Computed properties of BaAg2SiTe4 (I222)

BaAg2SiTe4 was derived from BaAu2SiSe4 (I222; itself a constructed crystal) by replacing Au by Ag, then replacing Se by Te.

Method
r2SCAN: meta-GGA DFT (our DFT code), gave the structure
PBEsol: plane-wave DFT (our DFT code), relaxed for itself
mTASK: meta-GGA DFT (VASP), at the r2SCAN geometry

Computing times, on virtual CPUs of a shared AMD EPYC server
Method | k-points | One run
r2SCAN (our DFT code) | 5×5×5 | 1.9 min on 1 CPU
r2SCAN (GPAW) | 5×5×5 | not given
PBEsol (our DFT code) | 5×5×5 | 59 s on 1 CPU
mTASK (VASP) | 5×5×5 | not given
SCAN (GPAW) | 5×5×5 | not given
One run is the wall time to compute the 8-atom cell from scratch, at fixed geometry with those k-points, plus any analysis of its bands, orbitals and charges, which differs between methods.

Spin-orbit coupling is left out of the properties listed below, though the crystal holds Te. mTASK is a more strongly nonlocal form of the meta-GGA TASK, made for the gaps of low-dimensional materials.

Structure
data_BaAg2SiTe4
_symmetry_space_group_name_H-M 'I222'
_symmetry_Int_Tables_number 23
_cell_length_a 7.473
_cell_length_b 7.913
_cell_length_c 8.824
_cell_angle_alpha 90
_cell_angle_beta 90
_cell_angle_gamma 90
loop_
_atom_site_label
_atom_site_fract_x
_atom_site_fract_y
_atom_site_fract_z
Si1 0 0 0.5
Te1 0.3056 0.3118 0.162
Ba1 0 0 0
Ag1 0 0.5 0.1722

Ba has 8 Te at 3.64 to 3.65 Å; Si has 4 Te at 2.52 Å.

Properties
Property | Method and value
Band gap (eV) | r2SCAN gives 0.04, PBEsol gives 0.00, mTASK gives 0.69
Formation energy (eV/atom) | r2SCAN gives −0.637, PBEsol gives −0.490
Volume per atom (Å³) | r2SCAN gives 32.61, PBEsol gives 30.51
Bulk modulus (GPa) | PBEsol gives 31
Harmonic-mean electron mass (m_e) | mTASK gives 0.376
Harmonic-mean hole mass (m_e) | mTASK gives 0.30

The r2SCAN gap is so narrow that the bands may be crossed or inverted. The hybrid HSE06 in our DFT code has no result, as it relaxes the crystal to another structure. The hybrid HSE06 in the program VASP has no result, as it relaxes the crystal to another structure.

Stability
At 0 K, r2SCAN finds no imaginary vibration at the zone centre.